Relaxed structures from a DFT study of AlH(Me-amd) adsorbed on Al/Ni-terminated NiAl(110)

They can include metastable forms and reference structures, such as a clean host or a free molecule. Learned potentials proposed many of the starting structures, and made any amorphous part.

A slab (Al33C4H10N2Ni32), relaxed in rev-vdW-DF2 with the first 32 atoms held:
81
Lattice="9.9787 0 0 -3.3262 9.408 0 0 0 25" pbc="T T F"
Ni 0 0 6
Al 2.495 0 6
Ni 4.989 0 6
Al 7.484 0 6
Al -0.832 2.352 6
Ni 1.663 2.352 6
Al 4.158 2.352 6
Ni 6.652 2.352 6
Ni -1.663 4.704 6
Al 0.832 4.704 6
Ni 3.326 4.704 6
Al 5.821 4.704 6
Al -2.495 7.056 6
Ni 0 7.056 6
Al 2.495 7.056 6
Ni 4.989 7.056 6
Al 0.832 1.176 8.037
Ni 3.326 1.176 8.037
Al 5.821 1.176 8.037
Ni 8.316 1.176 8.037
Ni 0 3.528 8.037
Al 2.495 3.528 8.037
Ni 4.989 3.528 8.037
Al 7.484 3.528 8.037
Al -0.832 5.88 8.037
Ni 1.663 5.88 8.037
Al 4.158 5.88 8.037
Ni 6.653 5.88 8.037
Ni -1.663 8.232 8.037
Al 0.832 8.232 8.037
Ni 3.326 8.232 8.037
Al 5.821 8.232 8.037
Al 2.493 0.002 10.048
Ni 4.987 0.002 10.037
Ni 9.97 0.003 10.032
Ni 6.658 2.346 10.032
Ni 3.316 4.721 10.027
Al 5.822 4.703 10.048
Ni 0.018 7.052 10.027
Ni 4.99 7.055 10.037
Al -0.822 2.365 10.101
Ni 1.646 2.36 10.063
Al 4.162 2.35 10.054
Ni -1.651 4.69 10.061
Al 0.819 4.686 10.078
Al 2.499 7.063 10.065
Al 7.48 7.059 10.053
Al 4.151 9.399 10.056
Ni 8.287 1.136 11.971
Ni 3.327 1.156 11.982
Ni 5.016 3.532 11.98
Ni 1.654 5.87 12.022
Ni 6.633 5.874 11.982
Ni 3.327 8.234 12.001
Ni -1.669 8.258 11.978
Al 0.831 1.159 12.146
Al 2.57 3.506 12.076
Al 7.47 3.523 12.146
Al -0.878 5.943 12.072
Al 5.816 1.173 12.172
Ni 0.009 3.534 12.223
Al 4.149 5.877 12.171
Al 0.83 8.223 12.172
Al 5.819 8.226 12.171
H -0.113 3.335 13.774
Al 0.918 4.845 14.028
H 3.704 3.375 15.239
H -1.561 6.803 15.192
N 1.985 4.487 15.593
N 0.155 5.703 15.581
C -0.88 6.606 16.031
C 3.227 3.921 16.065
C 1.183 5.274 16.322
H 3.938 4.695 16.405
H -0.475 7.578 16.363
H 3.069 3.208 16.894
H -1.478 6.176 16.854
C 1.443 5.646 17.746
H 2.268 6.376 17.792
H 0.559 6.094 18.214
H 1.755 4.765 18.324

A slab (Al33C4H10N2Ni32), relaxed in rev-vdW-DF2 with the first 32 atoms held:
81
Lattice="9.9787 0 0 -3.3262 9.408 0 0 0 25" pbc="T T F"
Ni 0 0 6
Al 2.495 0 6
Ni 4.989 0 6
Al 7.484 0 6
Al -0.832 2.352 6
Ni 1.663 2.352 6
Al 4.158 2.352 6
Ni 6.652 2.352 6
Ni -1.663 4.704 6
Al 0.832 4.704 6
Ni 3.326 4.704 6
Al 5.821 4.704 6
Al -2.495 7.056 6
Ni 0 7.056 6
Al 2.495 7.056 6
Ni 4.989 7.056 6
Al 0.832 1.176 8.037
Ni 3.326 1.176 8.037
Al 5.821 1.176 8.037
Ni 8.316 1.176 8.037
Ni 0 3.528 8.037
Al 2.495 3.528 8.037
Ni 4.989 3.528 8.037
Al 7.484 3.528 8.037
Al -0.832 5.88 8.037
Ni 1.663 5.88 8.037
Al 4.158 5.88 8.037
Ni 6.653 5.88 8.037
Ni -1.663 8.232 8.037
Al 0.832 8.232 8.037
Ni 3.326 8.232 8.037
Al 5.821 8.232 8.037
Al 2.494 0.001 10.048
Ni 4.988 0.001 10.036
Ni 9.972 0.004 10.033
Ni 6.659 2.345 10.032
Ni 3.317 4.72 10.025
Al 5.824 4.704 10.048
Ni 0.02 7.051 10.027
Ni 4.992 7.055 10.037
Al 4.162 2.349 10.053
Al -0.821 2.366 10.103
Ni 1.647 2.357 10.058
Ni -1.649 4.691 10.064
Al 0.819 4.685 10.079
Al 2.501 7.063 10.064
Al 7.481 7.059 10.054
Al 4.152 9.399 10.056
Ni 8.287 1.136 11.972
Ni 3.326 1.156 11.982
Ni 5.016 3.531 11.977
Ni 1.658 5.869 12.018
Ni 6.633 5.874 11.982
Ni 3.328 8.233 12.001
Ni -1.668 8.259 11.98
Al 0.831 1.163 12.147
Al 2.569 3.504 12.069
Al 7.467 3.522 12.147
Al -0.877 5.945 12.079
Al 5.816 1.172 12.171
Ni 0 3.544 12.23
Al 4.149 5.875 12.171
Al 0.832 8.223 12.168
Al 5.82 8.226 12.172
H -0.153 3.378 13.785
Al 0.953 4.83 14.029
H 3.596 3.068 15.169
H -1.239 7.081 15.241
N 2.047 4.394 15.56
N 0.337 5.775 15.592
C 3.243 3.706 15.991
C -0.532 6.836 16.046
H 4.063 4.402 16.241
C 1.366 5.281 16.295
H 0.023 7.759 16.291
H 3.056 3.057 16.864
H -1.121 6.539 16.932
H 2.358 6.618 17.625
C 1.732 5.712 17.678
H 2.306 4.935 18.198
H 0.838 5.959 18.264

A slab (Al33C4H10N2Ni32), relaxed in rev-vdW-DF2 with the first 32 atoms held:
81
Lattice="9.9787 0 0 -3.3262 9.408 0 0 0 25" pbc="T T F"
Ni 0 0 6
Al 2.495 0 6
Ni 4.989 0 6
Al 7.484 0 6
Al -0.832 2.352 6
Ni 1.663 2.352 6
Al 4.158 2.352 6
Ni 6.652 2.352 6
Ni -1.663 4.704 6
Al 0.832 4.704 6
Ni 3.326 4.704 6
Al 5.821 4.704 6
Al -2.495 7.056 6
Ni 0 7.056 6
Al 2.495 7.056 6
Ni 4.989 7.056 6
Al 0.832 1.176 8.037
Ni 3.326 1.176 8.037
Al 5.821 1.176 8.037
Ni 8.316 1.176 8.037
Ni 0 3.528 8.037
Al 2.495 3.528 8.037
Ni 4.989 3.528 8.037
Al 7.484 3.528 8.037
Al -0.832 5.88 8.037
Ni 1.663 5.88 8.037
Al 4.158 5.88 8.037
Ni 6.653 5.88 8.037
Ni -1.663 8.232 8.037
Al 0.832 8.232 8.037
Ni 3.326 8.232 8.037
Al 5.821 8.232 8.037
Ni 1.665 2.342 10.036
Al -0.823 2.35 10.044
Ni 6.654 2.354 10.03
Ni -1.66 4.71 10.031
Ni 3.336 4.705 10.036
Al 2.499 7.048 10.044
Al -2.488 7.051 10.023
Ni -0.004 7.051 10.031
Ni 1.661 9.406 10.03
Al 2.496 0 10.063
Al 7.474 0.007 10.06
Al 4.161 2.35 10.068
Al 0.846 4.694 10.058
Al 5.821 4.702 10.063
Ni 5.014 7.074 10.074
Ni 6.643 9.379 10.074
Ni 3.332 1.167 11.995
Ni 8.316 1.215 11.963
Ni 0.018 3.499 11.982
Ni 5 3.526 11.995
Ni 1.697 5.873 11.981
Ni 6.721 5.911 11.977
Ni -1.67 8.156 11.978
Ni 3.29 8.219 11.963
Al 7.491 3.538 12.141
Al -0.772 5.838 12.133
Al 0.824 8.222 12.141
Al 0.848 1.149 12.159
Al 5.823 1.175 12.162
Al 2.51 3.518 12.163
Al 4.189 5.874 12.159
Al 5.736 8.292 12.284
Al 7.329 7.157 14.051
H 5.916 8.164 14.089
H 5.99 4.255 15.117
H -0.326 9.353 15.115
N 7.263 5.853 15.479
N -1.438 7.639 15.478
H 7.585 3.761 15.724
H 0.644 8.003 15.741
C 6.793 4.528 15.815
C -0.335 8.509 15.819
C -1.694 6.472 16.083
H 6.382 4.484 16.839
H -0.017 5.374 16.796
H -0.434 8.918 16.839
C -0.891 5.905 17.209
H -1.476 5.188 17.796
H -0.517 6.7 17.867
